Relaxed surfaces of Tl2Cu2GeS4 (Ccce)

Miller indices refer to the conventional cell with roughly a = 12.9 Å, b = 5.3 Å, c = 10.9 Å. A slab's termination, or an adsorbate's site, needn't be the most stable one. Unless it was free, the lattice is the bulk crystal's, which may come from another functional.

A (100) slab (8 Cu, 4 Ge, 16 S and 8 Tl atoms), relaxed in r2SCAN+rVV10:
36
Lattice="5.3612 0 0 0 10.7781 0 0 0 27.3461" pbc="T T F"
Tl 1.014 4.134 7.519
Tl 1.667 9.523 7.519
S 1.171 1.288 9.016
S 3.803 3.96 9.035
S 1.509 6.677 9.016
S 4.239 9.349 9.035
Ge 5.31 0.012 10.352
Cu 2.598 2.339 10.418
Ge 2.732 5.401 10.352
Cu 0.083 7.728 10.418
Cu 5.301 3.025 10.483
Cu 2.741 8.414 10.483
S 4.12 1.287 11.733
S 1.481 4.11 11.704
S 3.921 6.676 11.733
S 1.2 9.499 11.704
Tl 1.344 1.324 13.642
Tl 1.336 6.713 13.642
Tl 4.017 4.065 13.705
Tl 4.025 9.454 13.705
S 3.881 1.279 15.642
S 1.241 4.102 15.613
S 4.161 6.669 15.642
S 1.44 9.491 15.613
Cu 0.06 2.364 16.863
Cu 2.763 3.05 16.929
Cu 2.621 7.753 16.863
Cu 5.278 8.439 16.929
Ge 0.051 5.377 16.994
Ge 2.629 10.766 16.994
S 1.558 1.429 18.311
S 4.19 4.101 18.33
S 1.123 6.818 18.311
S 3.852 9.49 18.33
Tl 4.348 1.255 19.827
Tl 3.694 6.644 19.827

A (101) slab (12 Cu, 6 Ge, 24 S and 12 Tl atoms), relaxed in r2SCAN+rVV10:
54
Lattice="5.3612 0 0 0 16.8454 0 0 0 26.3771" pbc="T T F"
S 1.077 6.701 6.948
S 4.284 15.124 6.948
Cu 2.631 7.864 7.796
Cu 2.73 16.287 7.796
Tl 1.625 3.948 7.933
Tl 3.736 12.37 7.933
S 1.193 0.426 8.864
Ge 5.353 6.962 8.854
S 4.169 8.849 8.864
Ge 0.008 15.385 8.854
S 4.252 5.014 9.156
S 1.109 13.437 9.156
Tl 3.991 1.844 10.132
Tl 1.37 10.267 10.132
Cu 2.689 5.328 10.775
S 1.215 7.059 10.762
Cu 2.672 13.75 10.775
S 4.146 15.482 10.762
S 1.448 3.296 11.327
Cu 5.323 5.05 11.338
S 3.913 11.719 11.327
Cu 0.038 13.473 11.338
Tl 1.33 0.043 12.071
Tl 4.031 8.466 12.071
S 3.871 5.315 13.053
S 1.49 13.737 13.053
Ge 2.658 3.448 13.189
Ge 2.703 11.871 13.189
S 3.871 1.581 13.324
S 1.49 10.004 13.324
Tl 1.33 6.853 14.306
Tl 4.031 15.275 14.306
Cu 5.323 1.846 15.039
Cu 0.038 10.268 15.039
S 1.448 3.6 15.05
S 3.913 12.023 15.05
Cu 2.689 1.568 15.602
S 4.146 8.259 15.615
Cu 2.672 9.991 15.602
S 1.215 16.682 15.615
Tl 3.991 5.052 16.245
Tl 1.37 13.475 16.245
S 4.252 1.882 17.221
S 1.109 10.305 17.221
S 1.193 6.47 17.513
Ge 0.008 8.356 17.523
S 4.169 14.893 17.513
Ge 5.353 16.779 17.523
Tl 1.625 2.948 18.444
Tl 3.736 11.371 18.444
Cu 2.73 7.455 18.581
Cu 2.631 15.878 18.581
S 1.077 0.195 19.429
S 4.284 8.618 19.429

A (111) slab (12 Cu, 6 Ge, 24 S and 12 Tl atoms), relaxed in r2SCAN+rVV10 with the first 18 atoms held:
54
Lattice="7.0061 0 0 2.0512 11.8618 0 0 0 27.4238" pbc="T T F"
S 7.254 5.437 11.701
Tl 5.554 8.169 12.015
Cu 1.026 3.197 12.456
Cu 2.051 9.128 12.456
S 3.748 10.94 12.632
S 6.228 1.848 12.777
Tl 4.529 4.727 13.159
Ge 0 0 13.712
Ge 1.026 5.931 13.712
S 2.722 7.351 13.708
S 7.361 10.442 13.716
Tl 3.503 1.204 14.265
S 1.804 4.083 14.647
S 6.335 6.853 14.792
Cu 7.006 2.734 14.968
Cu 8.032 8.665 14.968
Tl 4.529 9.624 15.409
S 0.778 0.494 15.723
S 2.437 7.441 7.127
Tl 7.757 10.162 7.444
S 1.229 3.74 7.819
S 3.8 1.108 8.013
Cu 2.496 5.427 8.268
Tl 6.767 6.569 8.571
Cu 4.513 11.233 8.652
S 0.429 0.475 8.98
Ge 2.057 2.068 8.981
S 5.075 9.192 9.042
Ge 3.21 7.966 9.105
Tl 5.649 3.078 9.599
S 3.897 6.024 10.041
S 8.528 8.923 10.236
Cu 2.799 10.873 10.601
Cu 2.192 4.794 10.746
Tl 6.549 11.731 10.862
S 2.723 2.553 11.084
S 5.309 3.378 16.34
Tl 3.534 6.061 16.562
Cu 5.84 1.137 16.678
Cu 7.284 6.92 16.823
S 1.555 8.87 17.188
S 6.186 11.769 17.383
Tl 2.383 2.852 17.825
Ge 6.873 9.827 18.319
Ge 5.975 3.863 18.442
S 7.603 5.456 18.444
S 5.008 8.6 18.382
Cu 5.57 6.56 18.772
Tl 3.316 11.224 18.853
Cu 5.536 0.504 19.156
S 4.232 4.823 19.411
S 6.803 2.19 19.605
Tl 2.326 7.63 19.98
S 7.646 10.352 20.296

A (100) slab (12 Cu, 6 Ge, 24 S and 12 Tl atoms), relaxed in r2SCAN+rVV10 with the first 22 atoms held:
54
Lattice="5.3612 0 0 0 10.7781 0 0 0 33.8191" pbc="T T F"
Tl 1.34 1.325 13.673
Tl 4.021 4.064 13.673
Tl 1.34 6.714 13.673
Tl 4.021 9.453 13.673
S 3.881 1.288 15.571
S 1.2 4.101 15.571
S 4.161 6.677 15.571
S 1.48 9.49 15.571
Ge 2.681 0 16.91
Cu 0 2.38 16.91
Cu 2.681 3.009 16.91
Ge 0 5.389 16.91
Cu 2.681 7.769 16.91
Cu 0 8.398 16.91
S 1.48 1.288 18.249
S 4.161 4.101 18.249
S 1.2 6.677 18.249
S 3.881 9.49 18.249
Tl 4.021 1.325 20.146
Tl 1.34 4.064 20.146
Tl 4.021 6.714 20.146
Tl 1.34 9.453 20.146
Tl 1.014 4.134 7.519
Tl 1.667 9.523 7.519
S 1.171 1.288 9.016
S 3.803 3.96 9.035
S 1.509 6.677 9.016
S 4.239 9.349 9.035
Ge 5.31 0.012 10.352
Cu 2.598 2.339 10.418
Ge 2.732 5.401 10.352
Cu 0.083 7.728 10.418
Cu 5.301 3.025 10.483
Cu 2.741 8.414 10.483
S 4.12 1.287 11.733
S 1.481 4.11 11.704
S 3.921 6.676 11.733
S 1.2 9.499 11.704
S 1.2 1.279 22.115
S 3.921 4.102 22.086
S 1.481 6.669 22.115
S 4.12 9.491 22.086
Cu 2.741 2.364 23.337
Cu 5.301 7.753 23.337
Cu 0.083 3.05 23.402
Cu 2.598 8.439 23.402
Ge 2.732 5.377 23.467
Ge 5.31 10.766 23.467
S 4.239 1.429 24.784
S 1.509 4.101 24.803
S 3.803 6.818 24.784
S 1.171 9.49 24.803
Tl 1.667 1.255 26.3
Tl 1.014 6.644 26.3
